Relaxed structures from a DFT study of these cases:
- the reaction O-H* + HfCp(NMe2)3 → O-Hf(C5H5)(NMe2)2* + HNMe2 (HfCp(NMe2)3 = (cyclopentadienyl)tris(dimethylamido)hafnium) at a full inhibitor layer of acetic acid (bound by AcOH + OH* → C2H3O2* + H2O; 6.7 per nm²), less one molecule per cell, on amorphous HfO2 with 6.7 OH per nm²
- the reaction [C2H3O2]* + HfCp(NMe2)3 → NMe2* + [C2H3O2]Hf(C5H5)(NMe2)2* (HfCp(NMe2)3 = (cyclopentadienyl)tris(dimethylamido)hafnium) at a full inhibitor layer of acetic acid (bound by AcOH + OH* → C2H3O2* + H2O; 6.7 per nm²), less one molecule per cell, on amorphous HfO2 with 6.7 OH per nm²
- (cyclopentadienyl)tris(dimethylamido)hafnium adsorbed on a full inhibitor layer of acetic acid (bound by AcOH + OH* → C2H3O2* + H2O; 6.7 per nm²), less one molecule per cell, on amorphous HfO2 with 6.7 OH per nm²
- (cyclopentadienyl)tris(dimethylamido)hafnium adsorbed on a full inhibitor layer of acetic acid (bound by AcOH + OH* → C2H3O2* + H2O; 6.7 per nm²) on amorphous HfO2 with 6.7 OH per nm²

They can include metastable forms and reference structures, such as a clean host or a free molecule. Learned potentials proposed many of the starting structures, and made any amorphous part.

A slab (C27H53Hf29N3O71), relaxed in r2SCAN+rVV10 with the first 49 atoms held:
183
Lattice="11.0452 0 0 -0.3012 10.8186 0 0 0 35" pbc="T T F"
H 3.936 6.808 6
O 4.147 7.473 6.655
H 0.503 1.544 7.021
H 2.618 3.776 7.005
O 1.034 0.885 7.479
O 1.971 3.436 7.627
H 6.892 8.544 7.691
O 1.544 9.102 7.869
O 9.528 8.735 8.066
Hf 3.057 7.979 8.209
H 4.377 10.627 8.22
O 2.018 6.307 8.3
O 4.565 9.685 8.311
O 6.901 8.257 8.61
Hf -0.088 9.996 8.559
O 10.165 4.413 8.75
Hf 2.333 1.742 8.914
O 4.261 1.958 8.916
Hf 1.026 4.792 8.981
H 6.879 6.044 8.958
O 9.872 0.572 9.287
O 6.962 5.309 9.578
O 7.571 2.533 9.751
Hf 8.725 8.243 9.782
O 1.72 0.124 9.932
Hf 5.617 9.168 10.042
O 1.548 3.061 10.13
Hf 8.717 4.309 10.109
O 3.958 7.954 10.117
Hf 5.618 2.347 10.356
O 9.403 6.454 10.389
O 10.53 9.066 10.431
O 5.564 0.263 10.567
Hf 8.797 1.012 10.78
O 7.66 9.826 10.836
O 0.983 5.385 10.872
O 5.046 4.194 10.951
O 6.887 7.56 10.973
O 9.74 2.813 11.216
Hf 6.206 5.764 11.69
O 1.466 8.172 11.661
Hf 0.733 10.249 11.7
Hf -0.152 6.857 11.828
Hf 0.517 3.438 11.92
O 7.726 4.499 11.956
O 4.279 2.079 12.061
O 6.846 1.814 12.203
Hf 3.387 7.977 12.179
O 5.192 9.052 12.168
O 9.963 0.155 12.211
O 0.989 1.481 12.329
O 4.175 6.109 12.337
O 10.296 5.021 12.571
O 2.809 10.176 12.558
Hf 5.18 0.302 12.673
Hf 4.026 3.999 12.702
O 9.402 8.083 12.788
Hf 7.402 8.68 12.771
O 2.132 3.857 13.304
O 6.775 6.819 13.45
O 6.676 10.451 13.51
Hf 7.381 3.126 13.655
O 5.635 4.103 13.749
O 0.41 9.865 13.697
Hf 10.676 1.025 13.921
O 0.444 6.822 13.898
O 10.905 3.084 14.168
O 3.031 8.141 14.222
O 8.746 1.687 14.259
Hf 10.259 5.096 14.537
O 4.281 0.47 14.551
Hf 2.22 10.066 14.645
O 8.265 4.654 14.769
Hf 10.15 8.595 14.901
O 7.934 8.715 14.861
O 1.479 1.118 15.048
Hf 7.886 0.079 15.244
Hf 1.726 3.111 15.205
O 6.506 1.81 15.313
O 3.543 5.594 15.349
O 9.6 10.543 15.293
Hf 7.435 6.644 15.373
O 9.446 6.728 15.406
Hf 1.917 6.827 15.357
O 0.898 4.955 15.679
O 1.047 8.634 15.812
O 3.643 2.967 15.959
O 5.636 7.755 15.991
O 5.732 9.979 16.124
Hf 4.868 1.344 16.298
O 6.271 5.171 16.568
C 5.465 8.827 16.619
O 2.995 10.512 16.689
H 8.354 3.069 16.795
Hf 4.005 4.848 17.059
O 9.661 8.674 17.103
O 0.967 2.758 17.233
C 6.595 4.13 17.252
O 8.104 0.428 17.372
O 2.486 6.59 17.443
O 7.868 7.349 17.377
H 0.657 0.1 17.534
O 5.609 3.4 17.592
C 7.996 3.76 17.561
H 8.628 4.647 17.584
C 2.741 0.248 17.733
C 8.843 8.052 17.811
O 0.344 6.554 18.037
C 4.975 8.748 18.026
O 6.053 0.918 18.109
H 4.15 8.045 18.103
O 3.356 1.204 18.236
O 2.493 4.017 18.245
H 1.081 9.477 18.17
C 1.132 10.565 18.223
C 7.276 0.682 18.293
C 1.456 3.278 18.262
C 1.512 6.609 18.36
H 4.722 9.716 18.438
H 8.018 3.276 18.533
H 5.808 8.317 18.59
O 4.701 5.774 18.791
H 1.233 0.131 19.221
C 8.977 8.118 19.307
H 0.021 2.305 19.506
O 6.753 5.244 19.501
C 0.804 3.055 19.587
H 9.723 8.855 19.596
C 7.777 0.699 19.708
H 8.864 0.72 19.731
C 5.679 5.807 19.656
H 9.28 7.129 19.656
C 1.958 6.701 19.789
H 8.012 8.339 19.766
H 0.363 4.001 19.916
H 2.786 7.396 19.902
H 2.335 5.723 20.098
H 4.881 0.374 20.185
H 7.353 1.552 20.241
H 7.127 10.613 20.214
H 1.552 2.755 20.325
H 2.455 9.591 20.307
H 4.538 2.349 20.351
H 1.114 6.986 20.416
H 3.816 3.933 20.525
H 5.104 7.63 20.657
C 5.388 6.605 20.905
C 4.29 10.599 21.038
H 10.348 10.638 21.004
C 4.353 3.144 21.07
C 3.17 9.746 21.099
H 5.32 3.57 21.378
H 4.537 6.165 21.428
H 6.256 6.609 21.56
H 0.482 9.445 21.566
H 10.638 2.051 21.92
C -0.113 10.304 21.876
N 3.583 2.687 22.215
C 4.945 10.547 22.294
N 1.018 0.548 22.391
C 3.129 9.159 22.388
H 2.586 4.539 22.49
H 6.13 0.285 22.571
H 10.202 9.958 22.625
Hf 3.016 0.791 22.772
C 0.187 1.681 22.768
H 2.384 8.465 22.751
C 3.238 3.835 23.035
H 0.792 2.514 23.135
C 4.233 9.649 23.125
H 4.138 4.399 23.329
H 10.526 1.41 23.568
H 2.721 3.531 23.947
H 4.474 9.398 24.147
N 2.918 1.027 24.795
H 4.859 1.834 24.778
H 1.028 0.214 25.176
C 4.109 1.472 25.488
C 1.912 0.554 25.717
H 4.568 0.668 26.085
H 3.887 2.301 26.176
H 1.977 10.533 26.33
H 1.603 1.347 26.415

A slab (C27H53Hf29N3O71), relaxed in r2SCAN+rVV10 with the first 49 atoms held:
183
Lattice="11.0452 0 0 -0.3012 10.8186 0 0 0 35" pbc="T T F"
H 3.936 6.808 6
O 4.147 7.473 6.655
H 0.503 1.544 7.021
H 2.618 3.776 7.005
O 1.034 0.885 7.479
O 1.971 3.436 7.627
H 6.892 8.544 7.691
O 1.544 9.102 7.869
O 9.528 8.735 8.066
Hf 3.057 7.979 8.209
H 4.377 10.627 8.22
O 2.018 6.307 8.3
O 4.565 9.685 8.311
O 6.901 8.257 8.61
Hf -0.088 9.996 8.559
O 10.165 4.413 8.75
Hf 2.333 1.742 8.914
O 4.261 1.958 8.916
Hf 1.026 4.792 8.981
H 6.879 6.044 8.958
O 9.872 0.572 9.287
O 6.962 5.309 9.578
O 7.571 2.533 9.751
Hf 8.725 8.243 9.782
O 1.72 0.124 9.932
Hf 5.617 9.168 10.042
O 1.548 3.061 10.13
Hf 8.717 4.309 10.109
O 3.958 7.954 10.117
Hf 5.618 2.347 10.356
O 9.403 6.454 10.389
O 10.53 9.066 10.431
O 5.564 0.263 10.567
Hf 8.797 1.012 10.78
O 7.66 9.826 10.836
O 0.983 5.385 10.872
O 5.046 4.194 10.951
O 6.887 7.56 10.973
O 9.74 2.813 11.216
Hf 6.206 5.764 11.69
O 1.466 8.172 11.661
Hf 0.733 10.249 11.7
Hf -0.152 6.857 11.828
Hf 0.517 3.438 11.92
O 7.726 4.499 11.956
O 4.279 2.079 12.061
O 6.846 1.814 12.203
Hf 3.387 7.977 12.179
O 5.192 9.052 12.168
O 9.964 0.156 12.211
O 0.989 1.481 12.333
O 4.175 6.109 12.335
O 10.296 5.02 12.571
O 2.808 10.175 12.556
Hf 5.181 0.302 12.671
Hf 4.025 4 12.704
O 9.401 8.083 12.789
Hf 7.401 8.68 12.772
O 2.131 3.854 13.306
O 6.773 6.82 13.452
O 6.677 10.45 13.512
Hf 7.382 3.127 13.654
O 5.637 4.105 13.747
O 0.41 9.866 13.697
Hf 10.677 1.024 13.923
O 0.446 6.821 13.895
O 10.904 3.083 14.173
O 3.033 8.143 14.221
O 8.748 1.687 14.259
O 4.28 0.472 14.545
Hf 10.262 5.096 14.537
Hf 2.221 10.065 14.644
O 8.267 4.656 14.766
Hf 10.151 8.597 14.901
O 7.932 8.714 14.864
O 1.479 1.114 15.059
Hf 7.885 0.081 15.245
Hf 1.722 3.109 15.211
O 6.508 1.813 15.309
O 3.546 5.598 15.332
O 9.597 10.542 15.292
Hf 7.44 6.647 15.373
O 9.451 6.729 15.406
Hf 1.918 6.829 15.354
O 0.9 4.956 15.68
O 1.045 8.632 15.809
O 3.649 2.979 15.94
O 5.639 7.749 16.021
O 5.733 9.974 16.125
Hf 4.864 1.345 16.288
O 6.278 5.167 16.559
C 5.477 8.829 16.638
O 3.016 10.473 16.684
H 8.363 3.064 16.779
Hf 4.012 4.847 17.037
O 9.67 8.672 17.104
C 6.602 4.122 17.236
O 0.991 2.768 17.254
O 8.102 0.432 17.372
O 2.507 6.61 17.434
O 7.883 7.34 17.384
C 8.003 3.753 17.546
O 5.617 3.395 17.58
H 8.634 4.641 17.571
H 0.681 0.11 17.712
C 2.772 0.225 17.724
C 8.858 8.044 17.815
O 0.367 6.553 18.039
O 6.045 0.913 18.097
H 4.199 8.039 18.145
C 5.01 8.757 18.057
O 3.359 1.227 18.166
H 1.142 9.428 18.151
C 7.267 0.678 18.29
C 1.496 3.278 18.281
O 2.52 4.035 18.252
C 1.21 10.505 18.29
C 1.534 6.647 18.354
H 8.026 3.266 18.516
H 4.747 9.725 18.467
H 5.861 8.343 18.609
O 4.717 5.765 18.774
C 8.992 8.115 19.312
H 1.111 10.808 19.332
H 0.042 2.346 19.541
O 6.765 5.236 19.497
C 0.893 3.017 19.622
C 5.692 5.809 19.632
H 9.84 8.733 19.598
C 7.751 0.696 19.709
H 9.113 7.101 19.694
H 8.071 8.514 19.744
H 8.833 0.594 19.757
C 1.986 6.83 19.773
H 2.604 7.727 19.855
H 0.576 3.969 20.055
H 2.612 5.986 20.061
H 7.423 1.616 20.199
H 4.774 0.801 20.298
H 1.66 2.598 20.277
H 6.982 10.694 20.258
H 1.118 6.912 20.424
H 5.178 3.41 20.485
H 4.932 7.572 20.602
C 5.395 6.623 20.868
C 4.352 1.434 21.064
C 4.554 2.828 21.149
H 6.301 6.789 21.445
H 4.673 6.08 21.482
H 9.101 2.734 21.647
H 5.023 9.808 21.592
H 7.599 4.696 21.794
H 6.617 9.147 21.987
C 3.478 1.047 22.111
H 3.143 0.041 22.322
C 3.821 3.302 22.264
C 5.694 9.569 22.417
H 8.73 1.296 22.621
C 8.711 2.387 22.618
H 3.769 4.322 22.618
C 7.326 4.324 22.79
C 3.147 2.202 22.852
N 7.372 2.875 22.859
H 6.319 4.693 23.015
H 5.233 8.761 23.009
Hf 5.65 1.856 23.221
N 5.975 10.73 23.221
H 9.411 2.746 23.388
H 8.005 4.78 23.527
H 2.513 2.243 23.725
H 7.839 9.984 23.9
C 6.89 10.376 24.298
H 7.42 0.426 24.919
H 6.463 9.599 24.949
N 5.392 2.235 25.215
H 3.857 0.803 25.366
H 6.909 3.658 25.474
C 4.367 1.554 25.976
C 6.119 3.168 26.045
H 3.601 2.248 26.362
H 5.463 3.95 26.459
H 4.794 1.031 26.845
H 6.589 2.662 26.904

A slab (C27H53Hf29N3O71), relaxed in r2SCAN+rVV10 with the first 49 atoms held:
183
Lattice="11.0452 0 0 -0.3012 10.8186 0 0 0 35" pbc="T T F"
H 3.936 6.808 6
O 4.147 7.473 6.655
H 0.503 1.544 7.021
H 2.618 3.776 7.005
O 1.034 0.885 7.479
O 1.971 3.436 7.627
H 6.892 8.544 7.691
O 1.544 9.102 7.869
O 9.528 8.735 8.066
Hf 3.057 7.979 8.209
H 4.377 10.627 8.22
O 2.018 6.307 8.3
O 4.565 9.685 8.311
O 6.901 8.257 8.61
Hf -0.088 9.996 8.559
O 10.165 4.413 8.75
Hf 2.333 1.742 8.914
O 4.261 1.958 8.916
Hf 1.026 4.792 8.981
H 6.879 6.044 8.958
O 9.872 0.572 9.287
O 6.962 5.309 9.578
O 7.571 2.533 9.751
Hf 8.725 8.243 9.782
O 1.72 0.124 9.932
Hf 5.617 9.168 10.042
O 1.548 3.061 10.13
Hf 8.717 4.309 10.109
O 3.958 7.954 10.117
Hf 5.618 2.347 10.356
O 9.403 6.454 10.389
O 10.53 9.066 10.431
O 5.564 0.263 10.567
Hf 8.797 1.012 10.78
O 7.66 9.826 10.836
O 0.983 5.385 10.872
O 5.046 4.194 10.951
O 6.887 7.56 10.973
O 9.74 2.813 11.216
Hf 6.206 5.764 11.69
O 1.466 8.172 11.661
Hf 0.733 10.249 11.7
Hf -0.152 6.857 11.828
Hf 0.517 3.438 11.92
O 7.726 4.499 11.956
O 4.279 2.079 12.061
O 6.846 1.814 12.203
Hf 3.387 7.977 12.179
O 5.192 9.052 12.168
O 9.964 0.155 12.211
O 0.989 1.481 12.329
O 4.175 6.109 12.337
O 10.296 5.022 12.571
O 2.809 10.177 12.558
Hf 5.178 0.302 12.674
Hf 4.026 4 12.702
O 9.402 8.084 12.788
Hf 7.401 8.68 12.771
O 2.132 3.857 13.303
O 6.773 6.819 13.449
O 6.675 10.45 13.512
Hf 7.378 3.123 13.659
O 0.41 9.863 13.697
O 5.633 4.103 13.75
Hf 10.676 1.024 13.922
O 0.444 6.823 13.898
O 10.903 3.082 14.166
O 3.031 8.142 14.22
O 8.746 1.684 14.261
Hf 10.259 5.095 14.537
O 4.28 0.47 14.552
Hf 2.22 10.065 14.647
O 8.264 4.651 14.77
Hf 10.149 8.593 14.9
O 7.934 8.715 14.861
O 1.479 1.114 15.048
Hf 7.886 0.078 15.246
Hf 1.725 3.107 15.203
O 6.505 1.813 15.311
O 9.6 10.542 15.295
O 3.547 5.601 15.353
Hf 7.433 6.643 15.371
O 9.445 6.727 15.402
Hf 1.917 6.827 15.356
O 0.9 4.954 15.675
O 1.048 8.634 15.813
O 3.641 2.971 15.956
O 5.635 7.759 15.989
O 5.732 9.982 16.128
Hf 4.866 1.347 16.298
O 6.268 5.174 16.57
C 5.466 8.829 16.62
O 2.998 10.51 16.692
H 8.35 3.069 16.8
Hf 3.999 4.848 17.061
O 9.663 8.664 17.107
O 0.965 2.758 17.227
C 6.592 4.133 17.251
O 8.103 0.435 17.373
O 2.476 6.587 17.444
O 7.871 7.337 17.375
H 0.663 0.103 17.57
O 5.608 3.4 17.589
C 7.993 3.765 17.562
H 8.625 4.653 17.579
C 2.748 0.249 17.736
C 8.855 8.025 17.813
O 0.333 6.537 18.04
C 4.98 8.745 18.028
O 6.05 0.92 18.108
H 4.142 8.054 18.098
O 3.358 1.215 18.226
O 2.488 4.015 18.248
H 1.099 9.472 18.179
C 1.148 10.56 18.243
C 7.272 0.683 18.294
C 1.448 3.278 18.259
C 1.501 6.599 18.362
H 8.017 3.286 18.537
H 4.744 9.712 18.453
H 5.807 8.291 18.582
O 4.694 5.772 18.793
H 1.267 0.117 19.248
C 8.992 8.071 19.309
H 0.015 2.295 19.493
O 6.737 5.235 19.523
C 0.782 3.062 19.577
H 9.923 8.552 19.596
H 8.847 0.597 19.749
C 7.765 0.698 19.712
C 5.666 5.809 19.664
H 8.94 7.054 19.699
H 8.146 8.621 19.731
C 1.949 6.691 19.79
H 0.315 4.004 19.881
H 2.787 7.375 19.899
H 2.312 5.709 20.1
H 4.728 0.416 20.156
H 7.441 1.621 20.197
H 1.524 2.788 20.332
H 6.999 10.692 20.258
H 1.109 6.987 20.417
H 2.422 9.502 20.394
H 4.716 2.387 20.541
H 3.83 3.899 20.502
H 5.115 7.655 20.632
C 5.374 6.628 20.899
H 10.347 10.431 20.944
C 4.198 10.659 21.041
C 4.346 3.194 21.17
C 3.14 9.737 21.163
H 4.505 6.212 21.415
H 5.211 3.725 21.596
H 6.232 6.624 21.567
H 0.493 9.326 21.648
H 10.471 1.887 21.773
C -0.147 10.182 21.864
N 3.458 2.716 22.215
N 0.918 0.489 22.345
H 2.324 4.509 22.332
C 4.879 10.707 22.283
H 6.025 0.52 22.519
C 3.163 9.204 22.475
C 0.025 1.594 22.649
H 10.146 9.861 22.603
Hf 2.898 0.815 22.767
H 2.473 8.479 22.884
H 0.577 2.478 22.978
C 2.956 3.858 22.961
C 4.245 9.8 23.168
H 3.785 4.482 23.332
H 10.363 1.328 23.451
H 2.367 3.542 23.824
H 4.522 9.612 24.194
N 2.728 1.089 24.782
H 4.615 2.012 24.84
H 0.872 0.174 25.089
C 3.852 1.623 25.522
C 1.71 0.57 25.666
H 4.326 0.862 26.163
H 3.544 2.452 26.178
H 1.324 1.355 26.336
H 1.792 10.58 26.31

A slab (C16H30Hf28O71), relaxed in r2SCAN+rVV10 with the first 49 atoms held:
145
Lattice="11.0452 0 0 -0.3012 10.8186 0 0 0 30" pbc="T T F"
H 3.936 6.808 6
O 4.147 7.473 6.655
H 0.503 1.544 7.021
H 2.618 3.776 7.005
O 1.034 0.885 7.479
O 1.971 3.436 7.627
H 6.892 8.544 7.691
O 1.544 9.102 7.87
O 9.528 8.735 8.066
Hf 3.057 7.979 8.209
H 4.377 10.627 8.22
O 2.018 6.307 8.3
O 4.565 9.685 8.312
O 6.901 8.257 8.61
Hf -0.088 9.996 8.559
O 10.165 4.413 8.75
Hf 2.333 1.742 8.914
O 4.261 1.958 8.916
Hf 1.026 4.792 8.981
H 6.879 6.044 8.958
O 9.872 0.572 9.287
O 6.962 5.309 9.578
O 7.571 2.533 9.751
Hf 8.725 8.243 9.782
O 1.72 0.124 9.932
Hf 5.617 9.168 10.042
O 1.548 3.061 10.13
Hf 8.717 4.309 10.109
O 3.958 7.954 10.117
Hf 5.618 2.347 10.356
O 9.403 6.454 10.389
O 10.53 9.066 10.431
O 5.564 0.263 10.567
Hf 8.797 1.012 10.78
O 7.66 9.826 10.836
O 0.983 5.385 10.872
O 5.046 4.194 10.951
O 6.887 7.56 10.973
O 9.74 2.813 11.216
Hf 6.206 5.764 11.69
O 1.466 8.172 11.661
Hf 0.733 10.249 11.7
Hf -0.152 6.857 11.828
Hf 0.517 3.438 11.92
O 7.726 4.499 11.956
O 4.279 2.079 12.061
O 6.846 1.814 12.203
Hf 3.387 7.977 12.179
O 5.192 9.052 12.168
O 9.964 0.155 12.211
O 0.989 1.481 12.331
O 4.174 6.108 12.338
O 10.297 5.021 12.571
O 2.808 10.176 12.56
Hf 5.179 0.302 12.674
Hf 4.026 3.999 12.7
O 9.4 8.083 12.788
Hf 7.401 8.68 12.772
O 2.132 3.857 13.303
O 6.772 6.818 13.452
O 6.675 10.45 13.513
Hf 7.379 3.123 13.658
O 5.633 4.103 13.75
O 0.411 9.864 13.698
Hf 10.674 1.023 13.921
O 0.443 6.825 13.896
O 10.902 3.082 14.165
O 3.034 8.143 14.221
O 8.747 1.685 14.262
Hf 10.258 5.096 14.536
O 4.28 0.472 14.552
Hf 2.221 10.067 14.65
O 8.264 4.653 14.768
Hf 10.152 8.594 14.901
O 7.932 8.713 14.863
O 1.476 1.113 15.052
Hf 7.884 0.079 15.247
Hf 1.72 3.106 15.2
O 6.504 1.809 15.308
O 9.597 10.54 15.292
O 3.55 5.598 15.354
Hf 7.435 6.646 15.374
O 9.446 6.726 15.407
Hf 1.922 6.828 15.352
O 0.902 4.957 15.67
O 1.047 8.63 15.812
O 3.632 2.97 15.962
O 5.637 7.755 16.005
O 5.73 9.976 16.133
Hf 4.865 1.346 16.301
O 6.27 5.179 16.572
C 5.474 8.826 16.636
O 3.005 10.506 16.696
H 8.351 3.063 16.783
Hf 3.991 4.832 17.058
O 9.671 8.672 17.102
O 0.943 2.773 17.222
C 6.593 4.128 17.238
O 8.104 0.423 17.378
O 2.491 6.622 17.439
O 7.874 7.351 17.382
C 7.992 3.752 17.549
O 5.607 3.392 17.566
H 8.626 4.637 17.58
H 0.671 0.113 17.657
C 2.759 0.244 17.747
C 8.847 8.057 17.812
O 6.048 0.914 18.096
O 0.355 6.518 18.058
H 4.149 8.058 18.108
C 4.998 8.736 18.051
O 3.354 1.224 18.221
C 1.404 3.322 18.249
O 2.452 4.044 18.25
H 1.121 9.447 18.154
C 7.263 0.66 18.292
C 1.179 10.527 18.275
C 1.521 6.664 18.359
H 8.007 3.262 18.519
H 4.777 9.703 18.489
H 5.818 8.255 18.594
O 4.679 5.718 18.816
H 1.338 0.025 19.307
C 8.99 8.131 19.307
H 10.957 2.407 19.474
O 6.742 5.209 19.514
C 0.691 3.16 19.552
H 9.436 7.189 19.633
H 9.641 8.954 19.595
C 7.733 0.636 19.718
C 5.649 5.729 19.686
H 8.816 0.56 19.772
H 0.241 4.122 19.81
C 1.976 6.908 19.767
H 2.63 7.779 19.812
H 8.013 8.213 19.784
H 2.569 6.053 20.094
H 7.373 1.528 20.233
H 6.983 10.594 20.219
H 1.408 2.903 20.332
H 1.112 7.048 20.414
H 4.956 7.458 20.759
C 5.327 6.454 20.973
H 4.528 5.926 21.498
H 6.207 6.504 21.609

A slab (C27H53Hf29N3O71), relaxed in r2SCAN+rVV10 with the first 49 atoms held:
183
Lattice="11.0452 0 0 -0.3012 10.8186 0 0 0 35" pbc="T T F"
H 3.936 6.808 6
O 4.147 7.473 6.655
H 0.503 1.544 7.021
H 2.618 3.776 7.005
O 1.034 0.885 7.479
O 1.971 3.436 7.627
H 6.892 8.544 7.691
O 1.544 9.102 7.869
O 9.528 8.735 8.066
Hf 3.057 7.979 8.209
H 4.377 10.627 8.22
O 2.018 6.307 8.3
O 4.565 9.685 8.311
O 6.901 8.257 8.61
Hf -0.088 9.996 8.559
O 10.165 4.413 8.75
Hf 2.333 1.742 8.914
O 4.261 1.958 8.916
Hf 1.026 4.792 8.981
H 6.879 6.044 8.958
O 9.872 0.572 9.287
O 6.962 5.309 9.578
O 7.571 2.533 9.751
Hf 8.725 8.243 9.782
O 1.72 0.124 9.932
Hf 5.617 9.168 10.042
O 1.548 3.061 10.13
Hf 8.717 4.309 10.109
O 3.958 7.954 10.117
Hf 5.618 2.347 10.356
O 9.403 6.454 10.389
O 10.53 9.066 10.431
O 5.564 0.263 10.567
Hf 8.797 1.012 10.78
O 7.66 9.826 10.836
O 0.983 5.385 10.872
O 5.046 4.194 10.951
O 6.887 7.56 10.973
O 9.74 2.813 11.216
Hf 6.206 5.764 11.69
O 1.466 8.172 11.661
Hf 0.733 10.249 11.7
Hf -0.152 6.857 11.828
Hf 0.517 3.438 11.92
O 7.726 4.499 11.956
O 4.279 2.079 12.061
O 6.846 1.814 12.203
Hf 3.387 7.977 12.179
O 5.192 9.052 12.168
O 9.962 0.155 12.212
O 0.988 1.481 12.329
O 4.175 6.109 12.336
O 10.297 5.022 12.572
O 2.809 10.176 12.558
Hf 5.18 0.302 12.673
Hf 4.026 3.999 12.702
O 9.402 8.083 12.787
Hf 7.402 8.681 12.771
O 2.132 3.856 13.303
O 6.774 6.819 13.45
O 6.676 10.451 13.512
Hf 7.38 3.124 13.657
O 5.635 4.103 13.749
O 0.41 9.865 13.697
Hf 10.676 1.024 13.921
O 0.445 6.823 13.899
O 10.904 3.083 14.167
O 3.032 8.141 14.222
O 8.746 1.685 14.26
Hf 10.26 5.096 14.537
O 4.281 0.47 14.551
Hf 2.221 10.066 14.646
O 8.265 4.653 14.769
Hf 10.151 8.595 14.901
O 7.935 8.716 14.861
O 1.479 1.116 15.048
Hf 7.886 0.078 15.245
Hf 1.726 3.109 15.204
O 6.506 1.81 15.311
O 3.545 5.596 15.348
O 9.6 10.543 15.296
Hf 7.435 6.643 15.371
O 9.446 6.728 15.402
Hf 1.918 6.827 15.358
O 0.899 4.954 15.677
O 1.049 8.635 15.812
O 3.643 2.967 15.956
O 5.638 7.756 15.993
O 5.733 9.979 16.126
Hf 4.867 1.345 16.298
O 6.269 5.172 16.568
C 5.469 8.827 16.622
O 2.998 10.513 16.691
H 8.359 3.073 16.798
Hf 4.003 4.845 17.058
O 9.666 8.664 17.106
O 0.966 2.758 17.229
C 6.595 4.129 17.248
O 8.103 0.431 17.374
O 2.486 6.588 17.444
O 7.876 7.336 17.376
H 0.66 0.094 17.537
O 5.611 3.396 17.586
C 7.996 3.765 17.561
H 8.625 4.654 17.583
C 2.743 0.25 17.734
C 8.861 8.023 17.813
O 0.341 6.551 18.029
C 4.988 8.747 18.032
O 6.051 0.918 18.11
H 4.173 8.033 18.117
O 3.356 1.21 18.234
O 2.493 4.013 18.244
H 1.09 9.477 18.177
C 1.136 10.565 18.227
C 7.274 0.686 18.294
C 1.453 3.278 18.26
C 1.507 6.603 18.359
H 4.726 9.713 18.444
H 8.018 3.284 18.534
H 5.831 8.329 18.592
O 4.701 5.768 18.79
H 1.238 0.133 19.224
C 9.003 8.068 19.309
H -0.004 2.327 19.494
O 6.742 5.23 19.523
C 0.796 3.059 19.582
H 9.956 8.506 19.59
C 7.773 0.715 19.71
H 8.858 0.658 19.74
C 5.674 5.809 19.66
H 8.902 7.057 19.705
H 8.186 8.663 19.727
C 1.951 6.683 19.789
H 0.378 4.012 19.919
H 2.765 7.394 19.911
H 2.351 5.71 20.083
H 4.835 0.417 20.179
H 7.413 1.618 20.205
H 1.537 2.737 20.319
H 2.473 9.557 20.291
H 7.048 10.684 20.252
H 4.591 2.389 20.428
H 1.103 6.939 20.423
H 3.794 3.944 20.527
H 5.039 7.635 20.624
C 5.384 6.635 20.891
H 10.319 10.493 20.917
C 4.258 10.642 21.036
C 4.311 3.178 21.122
C 3.17 9.747 21.092
H 5.231 3.64 21.513
H 4.574 6.165 21.453
H 6.27 6.698 21.52
H 0.504 9.357 21.486
H 10.504 1.907 21.831
C -0.134 10.185 21.792
N 3.463 2.693 22.197
N 0.941 0.465 22.32
C 4.898 10.627 22.3
H 2.382 4.51 22.39
C 3.137 9.169 22.386
H 10.194 9.801 22.535
H 6.056 0.404 22.583
Hf 2.922 0.782 22.737
C 0.055 1.558 22.687
H 2.418 8.447 22.745
C 3.01 3.827 22.986
H 0.615 2.416 23.068
C 4.211 9.71 23.132
H 3.863 4.419 23.355
H 10.393 1.253 23.474
H 2.434 3.503 23.854
H 4.45 9.478 24.158
N 2.773 1.016 24.758
H 4.674 1.915 24.801
H 0.914 0.114 25.085
C 3.924 1.508 25.487
C 1.773 0.477 25.651
H 4.406 0.717 26.085
H 3.645 2.315 26.181
H 1.863 10.457 26.249
H 1.419 1.239 26.363
